Relaxed structures from a DFT study of an adlayer of NH on Si-terminated C49-TiSi2(021) (axes a < c < b)

They can include metastable forms and reference structures, such as a clean host or a free molecule. Learned potentials proposed many of the starting structures, and made any amorphous part.

A slab (H5N5Si60Ti30), relaxed in rev-vdW-DF2 with the first 50 atoms held:
100
Lattice="11.7086 0 0 -1.6479 11.592 0 0 0 25" pbc="T T F"
Si 1.822 2.099 6
Si 10.859 4.418 6
Si 8.188 6.736 6
Si 5.517 9.055 6
Si 2.845 11.373 6
Si 8.806 2.053 6.371
Si 6.135 4.371 6.371
Si 3.464 6.689 6.371
Si 0.793 9.008 6.371
Si 9.83 11.326 6.371
Ti 7.108 0.096 7.026
Ti 4.437 2.414 7.026
Ti 1.766 4.732 7.026
Ti -0.906 7.051 7.026
Ti 8.132 9.369 7.026
Ti 11.299 2.226 7.299
Ti 8.627 4.544 7.299
Ti 5.956 6.863 7.299
Ti 3.285 9.181 7.299
Ti 0.614 11.499 7.299
Si 9.6 0.269 7.954
Si 6.929 2.587 7.954
Si 4.258 4.906 7.954
Si 1.586 7.224 7.954
Si -1.085 9.543 7.954
Si 4.876 0.222 8.325
Si 2.205 2.541 8.325
Si -0.466 4.859 8.325
Si 8.571 7.177 8.325
Si 5.9 9.496 8.325
Si 0.732 0.844 9.162
Si 9.77 3.162 9.162
Si 7.098 5.481 9.162
Si 4.427 7.799 9.162
Si 1.756 10.117 9.162
Si 7.717 0.797 9.533
Si 5.045 3.115 9.533
Si 2.374 5.434 9.533
Si -0.297 7.752 9.533
Si 8.74 10.07 9.533
Ti 3.347 1.158 10.188
Ti 0.676 3.477 10.188
Ti 9.713 5.795 10.188
Ti 7.042 8.114 10.188
Ti 4.371 10.432 10.188
Ti 10.209 0.97 10.46
Ti 7.538 3.289 10.46
Ti 4.866 5.607 10.46
Ti 2.195 7.926 10.46
Ti -0.476 10.244 10.46
Si 5.862 1.336 11.136
Si 9.534 8.3 11.133
Si 3.169 3.659 11.151
Si 0.504 5.952 11.183
Si 6.868 10.62 11.153
Si 1.136 1.288 11.484
Si 10.184 3.612 11.479
Si 7.466 5.959 11.475
Si 4.804 8.245 11.489
Si 2.168 10.569 11.505
Si 6.046 4.243 12.335
Si 0.686 8.903 12.347
Si 9.704 11.194 12.324
Si 8.748 1.954 12.403
Si 3.324 6.546 12.367
Si 3.949 1.797 12.739
Si 10.247 6.505 12.703
Si 7.583 8.777 12.764
Si 4.961 11.09 12.778
Si 1.256 4.164 12.883
Ti 8.592 4.563 13.22
Ti 11.318 2.198 13.288
Ti 5.884 6.839 13.309
Ti 3.269 9.115 13.325
Ti 0.591 11.474 13.309
Ti 6.451 2.028 13.692
Ti 3.892 4.281 13.699
Ti 0.98 6.749 13.734
Ti 10.114 8.982 13.715
Ti 7.478 11.329 13.773
Si 4.811 0.099 14.324
Si 2.215 2.401 14.323
Si 8.446 7.059 14.296
Si 5.776 9.375 14.331
Si 11.016 4.675 14.395
Si 6.49 4.697 14.704
Si 3.524 6.782 14.679
Si 1.024 9.368 14.718
Si -1.574 11.582 14.67
Si 9.092 2.699 14.793
N 8.211 1.248 15.147
N 5.396 3.374 15.055
N -0.116 8.079 15.078
N 8.985 10.326 15.079
N 10.766 3.066 15.318
H 5.105 3.095 15.993
H -0.364 7.792 16.027
H 8.765 10.049 16.038
H 7.886 0.986 16.083
H 11.315 2.709 16.11

A slab (H8N8Si60Ti30), relaxed in rev-vdW-DF2 with the first 50 atoms held:
106
Lattice="11.7086 0 0 -1.6479 11.592 0 0 0 25" pbc="T T F"
Si 1.822 2.099 6
Si 10.859 4.418 6
Si 8.188 6.736 6
Si 5.517 9.055 6
Si 2.845 11.373 6
Si 8.806 2.053 6.371
Si 6.135 4.371 6.371
Si 3.464 6.689 6.371
Si 0.793 9.008 6.371
Si 9.83 11.326 6.371
Ti 7.108 0.096 7.026
Ti 4.437 2.414 7.026
Ti 1.766 4.732 7.026
Ti -0.906 7.051 7.026
Ti 8.132 9.369 7.026
Ti 11.299 2.226 7.299
Ti 8.627 4.544 7.299
Ti 5.956 6.863 7.299
Ti 3.285 9.181 7.299
Ti 0.614 11.499 7.299
Si 9.6 0.269 7.954
Si 6.929 2.587 7.954
Si 4.258 4.906 7.954
Si 1.586 7.224 7.954
Si -1.085 9.543 7.954
Si 4.876 0.222 8.325
Si 2.205 2.541 8.325
Si -0.466 4.859 8.325
Si 8.571 7.177 8.325
Si 5.9 9.496 8.325
Si 0.732 0.844 9.162
Si 9.77 3.162 9.162
Si 7.098 5.481 9.162
Si 4.427 7.799 9.162
Si 1.756 10.117 9.162
Si 7.717 0.797 9.533
Si 5.045 3.115 9.533
Si 2.374 5.434 9.533
Si -0.297 7.752 9.533
Si 8.74 10.07 9.533
Ti 3.347 1.158 10.188
Ti 0.676 3.477 10.188
Ti 9.713 5.795 10.188
Ti 7.042 8.114 10.188
Ti 4.371 10.432 10.188
Ti 10.209 0.97 10.46
Ti 7.538 3.289 10.46
Ti 4.866 5.607 10.46
Ti 2.195 7.926 10.46
Ti -0.476 10.244 10.46
Si 9.549 8.299 11.135
Si 5.85 1.313 11.168
Si 3.164 3.667 11.151
Si 0.512 5.989 11.201
Si 6.868 10.614 11.151
Si 1.111 1.311 11.45
Si 10.168 3.57 11.478
Si 7.482 5.955 11.478
Si 4.815 8.236 11.481
Si 2.171 10.561 11.477
Si 6.058 4.237 12.33
Si 8.727 1.921 12.401
Si 3.309 6.556 12.363
Si 9.73 11.213 12.374
Si 0.724 8.974 12.474
Si 3.917 1.854 12.718
Si 10.257 6.502 12.704
Si 7.593 8.755 12.744
Si 1.217 4.176 12.817
Si 4.94 11.054 12.807
Ti 8.597 4.55 13.23
Ti 0.592 11.564 13.168
Ti 5.892 6.825 13.299
Ti 3.276 9.111 13.316
Ti 11.348 2.162 13.363
Ti 6.412 2.014 13.695
Ti 3.91 4.286 13.691
Ti 10.088 8.998 13.689
Ti 7.442 11.304 13.747
Ti 0.961 6.792 13.855
Si 4.723 0.026 14.308
Si 2.138 2.493 14.294
Si 8.469 7.064 14.317
Si 5.839 9.298 14.312
Si 10.846 4.534 14.536
Si 6.496 4.667 14.704
Si 3.538 6.748 14.668
Si 0.136 0.08 14.799
Si 8.982 2.615 14.784
Si 0.991 9.772 14.904
N 8.105 1.176 15.139
N 5.377 3.36 15.057
N 0.047 8.364 15.125
N 9.052 10.384 15.051
N 0.162 5.647 15.312
N 2.695 10.068 15.295
N 10.577 2.988 15.452
N 0.101 11.21 15.462
H 2.254 0.332 15.995
H 5.068 3.12 16
H -0.313 8.092 16.046
H 8.809 10.036 15.982
H 7.816 0.899 16.08
H 3.199 9.754 16.132
H 11.106 2.59 16.236
H -0.052 5.965 16.261

A slab (H8N8Si60Ti30), relaxed in rev-vdW-DF2 with the first 50 atoms held:
106
Lattice="11.7086 0 0 -1.6479 11.592 0 0 0 25" pbc="T T F"
Si 1.822 2.099 6
Si 10.859 4.418 6
Si 8.188 6.736 6
Si 5.517 9.055 6
Si 2.845 11.373 6
Si 8.806 2.053 6.371
Si 6.135 4.371 6.371
Si 3.464 6.689 6.371
Si 0.793 9.008 6.371
Si 9.83 11.326 6.371
Ti 7.108 0.096 7.026
Ti 4.437 2.414 7.026
Ti 1.766 4.732 7.026
Ti -0.906 7.051 7.026
Ti 8.132 9.369 7.026
Ti 11.299 2.226 7.299
Ti 8.627 4.544 7.299
Ti 5.956 6.863 7.299
Ti 3.285 9.181 7.299
Ti 0.614 11.499 7.299
Si 9.6 0.269 7.954
Si 6.929 2.587 7.954
Si 4.258 4.906 7.954
Si 1.586 7.224 7.954
Si -1.085 9.543 7.954
Si 4.876 0.222 8.325
Si 2.205 2.541 8.325
Si -0.466 4.859 8.325
Si 8.571 7.177 8.325
Si 5.9 9.496 8.325
Si 0.732 0.844 9.162
Si 9.77 3.162 9.162
Si 7.098 5.481 9.162
Si 4.427 7.799 9.162
Si 1.756 10.117 9.162
Si 7.717 0.797 9.533
Si 5.045 3.115 9.533
Si 2.374 5.434 9.533
Si -0.297 7.752 9.533
Si 8.74 10.07 9.533
Ti 3.347 1.158 10.188
Ti 0.676 3.477 10.188
Ti 9.713 5.795 10.188
Ti 7.042 8.114 10.188
Ti 4.371 10.432 10.188
Ti 10.209 0.97 10.46
Ti 7.538 3.289 10.46
Ti 4.866 5.607 10.46
Ti 2.195 7.926 10.46
Ti -0.476 10.244 10.46
Si 5.869 1.327 11.146
Si 9.543 8.275 11.127
Si 3.138 3.68 11.162
Si 0.485 5.961 11.162
Si 6.89 10.618 11.16
Si 1.161 1.281 11.48
Si 7.432 5.963 11.507
Si 4.816 8.259 11.513
Si 2.176 10.577 11.458
Si 10.192 3.638 11.566
Si 5.931 4.275 12.323
Si 8.798 1.93 12.415
Si 3.3 6.678 12.421
Si 0.75 8.908 12.446
Si 9.84 11.175 12.393
Si 10.239 6.383 12.624
Si 7.613 8.772 12.622
Si 1.175 4.099 12.742
Si 3.962 1.892 12.802
Si 5.053 11.171 12.804
Ti 8.416 4.545 13.301
Ti 3.302 9.287 13.303
Ti 0.724 11.496 13.262
Ti 11.358 2.031 13.42
Ti 5.832 6.828 13.457
Ti 6.538 2.13 13.607
Ti 10.12 8.915 13.61
Ti 3.617 4.495 13.703
Ti 0.988 6.585 13.692
Ti 7.654 11.216 13.68
Si 4.915 0.238 14.32
Si 2.144 2.461 14.323
Si 8.444 7.084 14.431
Si 6.134 9.22 14.517
Si 6.061 4.462 14.649
Si 10.743 4.975 14.697
Si 9.028 2.103 14.78
Si 3.538 7.25 14.896
Si 1.095 9.367 14.908
Si -1.323 11.5 14.895
N -0.041 8.077 15.005
N 9.198 10.216 15.03
N 10.523 3.194 15.118
N 2.473 5.867 15.061
N 9.083 5.566 15.204
N 6.922 7.654 15.223
N 2.708 8.808 15.492
N 0.336 10.897 15.485
H -0.349 7.767 15.933
H 11.045 2.909 15.957
H 2.225 5.494 15.981
H 8.88 9.904 15.952
H 8.658 5.198 16.062
H 6.609 7.294 16.128
H 3.268 9.438 16.075
H 0.887 11.541 16.061

A slab (H8N8Si60Ti30), relaxed in rev-vdW-DF2 with the first 50 atoms held:
106
Lattice="11.7086 0 0 -1.6479 11.592 0 0 0 25" pbc="T T F"
Si 1.822 2.099 6
Si 10.859 4.418 6
Si 8.188 6.736 6
Si 5.517 9.055 6
Si 2.845 11.373 6
Si 8.806 2.053 6.371
Si 6.135 4.371 6.371
Si 3.464 6.689 6.371
Si 0.793 9.008 6.371
Si 9.83 11.326 6.371
Ti 7.108 0.096 7.026
Ti 4.437 2.414 7.026
Ti 1.766 4.732 7.026
Ti -0.906 7.051 7.026
Ti 8.132 9.369 7.026
Ti 11.299 2.226 7.299
Ti 8.627 4.544 7.299
Ti 5.956 6.863 7.299
Ti 3.285 9.181 7.299
Ti 0.614 11.499 7.299
Si 9.6 0.269 7.954
Si 6.929 2.587 7.954
Si 4.258 4.906 7.954
Si 1.586 7.224 7.954
Si -1.085 9.543 7.954
Si 4.876 0.222 8.325
Si 2.205 2.541 8.325
Si -0.466 4.859 8.325
Si 8.571 7.177 8.325
Si 5.9 9.496 8.325
Si 0.732 0.844 9.162
Si 9.77 3.162 9.162
Si 7.098 5.481 9.162
Si 4.427 7.799 9.162
Si 1.756 10.117 9.162
Si 7.717 0.797 9.533
Si 5.045 3.115 9.533
Si 2.374 5.434 9.533
Si -0.297 7.752 9.533
Si 8.74 10.07 9.533
Ti 3.347 1.158 10.188
Ti 0.676 3.477 10.188
Ti 9.713 5.795 10.188
Ti 7.042 8.114 10.188
Ti 4.371 10.432 10.188
Ti 10.209 0.97 10.46
Ti 7.538 3.289 10.46
Ti 4.866 5.607 10.46
Ti 2.195 7.926 10.46
Ti -0.476 10.244 10.46
Si 5.85 1.361 11.137
Si 3.166 3.662 11.132
Si 0.493 5.964 11.131
Si 9.546 8.286 11.132
Si 6.89 10.62 11.137
Si 1.132 1.276 11.493
Si 10.16 3.612 11.537
Si 7.469 5.937 11.493
Si 4.793 8.26 11.454
Si 2.161 10.545 11.454
Si 8.7 1.93 12.36
Si 5.998 4.313 12.431
Si 3.346 6.609 12.429
Si 0.729 8.88 12.429
Si 9.792 11.182 12.431
Si 1.189 4.077 12.748
Si 10.235 6.388 12.748
Si 4.97 11.123 12.743
Si 3.92 1.819 12.752
Si 7.615 8.773 12.752
Ti 5.882 6.932 13.253
Ti 3.309 9.209 13.29
Ti 0.692 11.436 13.253
Ti 11.322 2.082 13.397
Ti 8.482 4.548 13.396
Ti 6.453 2.056 13.733
Ti 3.712 4.313 13.682
Ti 1.025 6.577 13.662
Ti 10.113 8.919 13.682
Ti 7.494 11.315 13.732
Si 4.826 0.147 14.272
Si 2.088 2.419 14.301
Si -0.615 4.688 14.322
Si 8.467 7.045 14.301
Si 5.832 9.435 14.271
Si 9.081 2.369 14.727
Si 6.298 4.927 14.941
Si 3.73 7.13 14.928
Si 1.192 9.333 14.928
Si -1.35 11.565 14.941
N 2.628 5.813 14.995
N 0.042 8.057 14.995
N 7.956 1.072 15.079
N 5.229 3.554 15.059
N 9.148 10.315 15.059
N 5.367 6.489 15.473
N 2.837 8.665 15.528
N 0.327 10.864 15.473
H 2.312 5.444 15.899
H -0.278 7.693 15.899
H 7.704 0.781 16.026
H 4.9 3.213 15.968
H 5.947 7.137 16.018
H 8.857 9.941 15.968
H 0.887 11.529 16.018
H 3.415 9.331 16.051

A slab (H10N10Si60Ti30), relaxed in rev-vdW-DF2 with the first 50 atoms held:
110
Lattice="11.7086 0 0 -1.6479 11.592 0 0 0 25" pbc="T T F"
Si 1.822 2.099 6
Si 10.859 4.418 6
Si 8.188 6.736 6
Si 5.517 9.055 6
Si 2.845 11.373 6
Si 8.806 2.053 6.371
Si 6.135 4.371 6.371
Si 3.464 6.689 6.371
Si 0.793 9.008 6.371
Si 9.83 11.326 6.371
Ti 7.108 0.096 7.026
Ti 4.437 2.414 7.026
Ti 1.766 4.732 7.026
Ti -0.906 7.051 7.026
Ti 8.132 9.369 7.026
Ti 11.299 2.226 7.299
Ti 8.627 4.544 7.299
Ti 5.956 6.863 7.299
Ti 3.285 9.181 7.299
Ti 0.614 11.499 7.299
Si 9.6 0.269 7.954
Si 6.929 2.587 7.954
Si 4.258 4.906 7.954
Si 1.586 7.224 7.954
Si -1.085 9.543 7.954
Si 4.876 0.222 8.325
Si 2.205 2.541 8.325
Si -0.466 4.859 8.325
Si 8.571 7.177 8.325
Si 5.9 9.496 8.325
Si 0.732 0.844 9.162
Si 9.77 3.162 9.162
Si 7.098 5.481 9.162
Si 4.427 7.799 9.162
Si 1.756 10.117 9.162
Si 7.717 0.797 9.533
Si 5.045 3.115 9.533
Si 2.374 5.434 9.533
Si -0.297 7.752 9.533
Si 8.74 10.07 9.533
Ti 3.347 1.158 10.188
Ti 0.676 3.477 10.188
Ti 9.713 5.795 10.188
Ti 7.042 8.114 10.188
Ti 4.371 10.432 10.188
Ti 10.209 0.97 10.46
Ti 7.538 3.289 10.46
Ti 4.866 5.607 10.46
Ti 2.195 7.926 10.46
Ti -0.476 10.244 10.46
Si 9.553 8.292 11.137
Si 5.855 1.3 11.191
Si 3.146 3.663 11.154
Si 0.501 5.982 11.185
Si 6.865 10.632 11.158
Si 1.121 1.303 11.451
Si 10.174 3.632 11.524
Si 7.453 5.925 11.483
Si 4.821 8.224 11.498
Si 2.173 10.552 11.48
Si 5.991 4.207 12.313
Si 3.321 6.551 12.327
Si 8.729 1.946 12.382
Si 9.737 11.216 12.365
Si 0.755 8.936 12.491
Si 7.635 8.843 12.627
Si 3.91 1.856 12.727
Si 1.224 4.154 12.746
Si 10.313 6.488 12.657
Si 4.957 11.106 12.795
Ti 0.606 11.541 13.185
Ti 8.533 4.626 13.289
Ti 11.348 2.153 13.358
Ti 5.945 6.818 13.351
Ti 3.329 9.147 13.35
Ti 10.12 9.022 13.609
Ti 6.429 2.022 13.723
Ti 3.764 4.346 13.73
Ti 1.095 6.651 13.77
Ti 7.469 11.359 13.754
Si 4.737 0.019 14.337
Si 2.084 2.449 14.259
Si 8.511 7.144 14.437
Si 6.102 9.18 14.473
Si 9.081 2.578 14.705
Si 6.331 4.619 14.674
Si 10.821 5.012 14.72
Si 3.7 6.936 14.672
Si 0.148 0.044 14.803
Si 0.995 9.669 14.914
N 9.075 10.323 15.033
N 5.231 3.337 15.091
N 2.593 5.648 15.101
N 0.147 8.196 15.148
N 8.163 1.192 15.179
N 6.963 7.695 15.216
N 10.633 3.264 15.313
N 9.218 5.701 15.277
N 2.693 10.066 15.318
N 0.117 11.129 15.455
H 2.277 0.214 16.031
H 8.839 9.997 15.974
H 7.891 0.96 16.137
H 11.205 2.915 16.091
H 4.991 3.085 16.051
H 8.804 5.341 16.141
H 2.396 5.381 16.067
H 6.636 7.312 16.107
H -0.224 7.935 16.068
H 3.203 9.752 16.151

A slab (H10N10Si60Ti30), relaxed in rev-vdW-DF2 with the first 50 atoms held:
110
Lattice="11.7086 0 0 -1.6479 11.592 0 0 0 25" pbc="T T F"
Si 1.822 2.099 6
Si 10.859 4.418 6
Si 8.188 6.736 6
Si 5.517 9.055 6
Si 2.845 11.373 6
Si 8.806 2.053 6.371
Si 6.135 4.371 6.371
Si 3.464 6.689 6.371
Si 0.793 9.008 6.371
Si 9.83 11.326 6.371
Ti 7.108 0.096 7.026
Ti 4.437 2.414 7.026
Ti 1.766 4.732 7.026
Ti -0.906 7.051 7.026
Ti 8.132 9.369 7.026
Ti 11.299 2.226 7.299
Ti 8.627 4.544 7.299
Ti 5.956 6.863 7.299
Ti 3.285 9.181 7.299
Ti 0.614 11.499 7.299
Si 9.6 0.269 7.954
Si 6.929 2.587 7.954
Si 4.258 4.906 7.954
Si 1.586 7.224 7.954
Si -1.085 9.543 7.954
Si 4.876 0.222 8.325
Si 2.205 2.541 8.325
Si -0.466 4.859 8.325
Si 8.571 7.177 8.325
Si 5.9 9.496 8.325
Si 0.732 0.844 9.162
Si 9.77 3.162 9.162
Si 7.098 5.481 9.162
Si 4.427 7.799 9.162
Si 1.756 10.117 9.162
Si 7.717 0.797 9.533
Si 5.045 3.115 9.533
Si 2.374 5.434 9.533
Si -0.297 7.752 9.533
Si 8.74 10.07 9.533
Ti 3.347 1.158 10.188
Ti 0.676 3.477 10.188
Ti 9.713 5.795 10.188
Ti 7.042 8.114 10.188
Ti 4.371 10.432 10.188
Ti 10.209 0.97 10.46
Ti 7.538 3.289 10.46
Ti 4.866 5.607 10.46
Ti 2.195 7.926 10.46
Ti -0.476 10.244 10.46
Si 5.842 1.362 11.149
Si 0.488 5.984 11.14
Si 3.194 3.681 11.15
Si 9.528 8.261 11.169
Si 6.874 10.59 11.175
Si 2.119 10.587 11.444
Si 1.12 1.276 11.49
Si 10.206 3.551 11.51
Si 7.514 5.928 11.499
Si 4.783 8.256 11.466
Si 8.722 1.876 12.332
Si 6.05 4.257 12.355
Si 0.671 8.939 12.43
Si 9.77 11.178 12.414
Si 3.34 6.657 12.482
Si 3.983 1.89 12.744
Si 1.291 4.173 12.668
Si 10.237 6.439 12.747
Si 4.938 11.15 12.723
Si 7.559 8.769 12.762
Ti 3.214 9.3 13.224
Ti 8.668 4.448 13.302
Ti 5.882 6.885 13.266
Ti 0.678 11.542 13.29
Ti 11.383 2.106 13.449
Ti 1.016 6.679 13.644
Ti 3.818 4.422 13.715
Ti 10.061 8.924 13.681
Ti 7.46 11.262 13.739
Ti 6.504 2.094 13.764
Si 4.804 0.204 14.269
Si 5.706 9.328 14.322
Si 2.051 2.655 14.44
Si -0.382 4.598 14.394
Si 8.389 6.905 14.356
Si 9.107 2.261 14.691
Si 6.45 4.86 14.701
Si 3.562 7.434 14.93
Si 1.062 9.396 14.902
Si -1.396 11.498 14.887
N -0.037 8.084 15.011
N 7.958 1.004 15.095
N 2.776 5.927 15.139
N 9.085 10.276 15.088
N 0.463 3.193 15.228
N 5.543 3.47 15.167
N 8.035 5.378 15.345
N 5.266 7.81 15.309
N 2.664 8.886 15.542
N 0.271 10.898 15.497
H -0.313 7.727 15.931
H 2.412 5.619 16.047
H 8.828 9.937 16.019
H 7.698 0.768 16.054
H 0.177 2.857 16.15
H 5.253 3.225 16.116
H 8.584 4.995 16.125
H 3.209 9.554 16.097
H 0.814 11.548 16.073
H 5.768 7.507 16.151

A slab (H10N10Si60Ti30), relaxed in rev-vdW-DF2 with the first 50 atoms held:
110
Lattice="11.7086 0 0 -1.6479 11.592 0 0 0 25" pbc="T T F"
Si 1.822 2.099 6
Si 10.859 4.418 6
Si 8.188 6.736 6
Si 5.517 9.055 6
Si 2.845 11.373 6
Si 8.806 2.053 6.371
Si 6.135 4.371 6.371
Si 3.464 6.689 6.371
Si 0.793 9.008 6.371
Si 9.83 11.326 6.371
Ti 7.108 0.096 7.026
Ti 4.437 2.414 7.026
Ti 1.766 4.732 7.026
Ti -0.906 7.051 7.026
Ti 8.132 9.369 7.026
Ti 11.299 2.226 7.299
Ti 8.627 4.544 7.299
Ti 5.956 6.863 7.299
Ti 3.285 9.181 7.299
Ti 0.614 11.499 7.299
Si 9.6 0.269 7.954
Si 6.929 2.587 7.954
Si 4.258 4.906 7.954
Si 1.586 7.224 7.954
Si -1.085 9.543 7.954
Si 4.876 0.222 8.325
Si 2.205 2.541 8.325
Si -0.466 4.859 8.325
Si 8.571 7.177 8.325
Si 5.9 9.496 8.325
Si 0.732 0.844 9.162
Si 9.77 3.162 9.162
Si 7.098 5.481 9.162
Si 4.427 7.799 9.162
Si 1.756 10.117 9.162
Si 7.717 0.797 9.533
Si 5.045 3.115 9.533
Si 2.374 5.434 9.533
Si -0.297 7.752 9.533
Si 8.74 10.07 9.533
Ti 3.347 1.158 10.188
Ti 0.676 3.477 10.188
Ti 9.713 5.795 10.188
Ti 7.042 8.114 10.188
Ti 4.371 10.432 10.188
Ti 10.209 0.97 10.46
Ti 7.538 3.289 10.46
Ti 4.866 5.607 10.46
Ti 2.195 7.926 10.46
Ti -0.476 10.244 10.46
Si 5.87 1.327 11.15
Si 9.542 8.284 11.125
Si 3.139 3.674 11.159
Si 0.493 5.954 11.162
Si 6.88 10.628 11.157
Si 1.149 1.271 11.476
Si 10.188 3.626 11.543
Si 7.419 5.948 11.51
Si 4.801 8.24 11.503
Si 2.168 10.563 11.457
Si 5.956 4.239 12.322
Si 8.752 1.925 12.377
Si 3.314 6.623 12.428
Si 0.749 8.893 12.443
Si 9.779 11.193 12.401
Si 10.268 6.433 12.617
Si 7.62 8.821 12.63
Si 3.943 1.835 12.738
Si 1.206 4.103 12.75
Si 4.999 11.141 12.752
Ti 8.491 4.587 13.288
Ti 3.29 9.251 13.296
Ti 0.694 11.469 13.256
Ti 11.382 2.075 13.388
Ti 5.845 6.873 13.453
Ti 10.119 8.954 13.595
Ti 6.465 2.067 13.705
Ti 3.726 4.359 13.734
Ti 1.024 6.559 13.693
Ti 7.512 11.339 13.769
Si 4.852 0.154 14.273
Si 2.13 2.414 14.278
Si 8.491 7.101 14.419
Si 6.144 9.213 14.52
Si 9.094 2.538 14.702
Si 6.277 4.648 14.698
Si 10.81 4.966 14.683
Si 3.569 7.204 14.899
Si 1.088 9.347 14.903
Si -1.365 11.506 14.889
N -0.048 8.062 14.996
N 9.15 10.234 15.047
N 5.206 3.335 15.074
N 2.523 5.817 15.084
N 8.194 1.149 15.178
N 6.995 7.704 15.245
N 10.648 3.223 15.292
N 9.217 5.669 15.258
N 2.706 8.769 15.483
N 0.302 10.877 15.476
H -0.368 7.75 15.919
H 4.964 3.032 16.018
H 2.253 5.481 16.012
H 8.886 9.893 15.976
H 0.853 11.528 16.044
H 7.877 0.925 16.123
H 11.203 2.894 16.091
H 8.805 5.306 16.123
H 6.679 7.332 16.144
H 3.27 9.405 16.056

A slab (H10N10Si60Ti30), relaxed in rev-vdW-DF2 with the first 50 atoms held:
110
Lattice="11.7086 0 0 -1.6479 11.592 0 0 0 25" pbc="T T F"
Si 1.822 2.099 6
Si 10.859 4.418 6
Si 8.188 6.736 6
Si 5.517 9.055 6
Si 2.845 11.373 6
Si 8.806 2.053 6.371
Si 6.135 4.371 6.371
Si 3.464 6.689 6.371
Si 0.793 9.008 6.371
Si 9.83 11.326 6.371
Ti 7.108 0.096 7.026
Ti 4.437 2.414 7.026
Ti 1.766 4.732 7.026
Ti -0.906 7.051 7.026
Ti 8.132 9.369 7.026
Ti 11.299 2.226 7.299
Ti 8.627 4.544 7.299
Ti 5.956 6.863 7.299
Ti 3.285 9.181 7.299
Ti 0.614 11.499 7.299
Si 9.6 0.269 7.954
Si 6.929 2.587 7.954
Si 4.258 4.906 7.954
Si 1.586 7.224 7.954
Si -1.085 9.543 7.954
Si 4.876 0.222 8.325
Si 2.205 2.541 8.325
Si -0.466 4.859 8.325
Si 8.571 7.177 8.325
Si 5.9 9.496 8.325
Si 0.732 0.844 9.162
Si 9.77 3.162 9.162
Si 7.098 5.481 9.162
Si 4.427 7.799 9.162
Si 1.756 10.117 9.162
Si 7.717 0.797 9.533
Si 5.045 3.115 9.533
Si 2.374 5.434 9.533
Si -0.297 7.752 9.533
Si 8.74 10.07 9.533
Ti 3.347 1.158 10.188
Ti 0.676 3.477 10.188
Ti 9.713 5.795 10.188
Ti 7.042 8.114 10.188
Ti 4.371 10.432 10.188
Ti 10.209 0.97 10.46
Ti 7.538 3.289 10.46
Ti 4.866 5.607 10.46
Ti 2.195 7.926 10.46
Ti -0.476 10.244 10.46
Si 9.549 8.289 11.145
Si 5.867 1.299 11.184
Si 3.155 3.669 11.172
Si 0.487 6 11.183
Si 6.874 10.621 11.158
Si 1.108 1.277 11.433
Si 10.173 3.646 11.524
Si 7.448 5.924 11.475
Si 4.827 8.223 11.505
Si 2.172 10.562 11.469
Si 5.956 4.214 12.35
Si 3.311 6.573 12.325
Si 8.749 1.933 12.35
Si 9.744 11.201 12.372
Si 0.741 8.956 12.478
Si 7.619 8.812 12.637
Si 3.979 1.862 12.729
Si 1.209 4.182 12.731
Si 10.279 6.466 12.669
Si 4.97 11.081 12.772
Ti 0.631 11.556 13.178
Ti 11.338 2.148 13.334
Ti 8.495 4.606 13.28
Ti 5.934 6.765 13.348
Ti 3.314 9.181 13.334
Ti 10.107 9.006 13.635
Ti 6.575 1.954 13.714
Ti 7.491 11.329 13.739
Ti 3.631 4.475 13.849
Ti 1.052 6.702 13.773
Si 2.022 2.372 14.182
Si 4.772 0.043 14.371
Si 8.482 7.125 14.454
Si 6.086 9.149 14.483
Si 9.131 2.51 14.663
Si 6.169 4.393 14.659
Si 10.776 5.026 14.742
Si 3.667 7.041 14.659
Si 0.151 0.064 14.806
Si 0.993 9.704 14.903
N 9.089 10.335 15.041
N 8.185 1.14 15.147
N 2.461 5.872 15.114
N 0.108 8.249 15.132
N 6.896 7.615 15.2
N 10.637 3.263 15.296
N 9.126 5.626 15.254
N 2.693 10.073 15.319
N 2.889 3.208 15.401
N 0.134 11.177 15.449
H 3.66 2.678 15.828
H 2.34 5.408 16.015
H 8.847 10.02 15.985
H 2.281 0.233 16.067
H 7.893 0.917 16.1
H 11.21 2.93 16.079
H 8.707 5.273 16.119
H 6.584 7.237 16.099
H -0.227 7.972 16.061
H 3.199 9.74 16.148
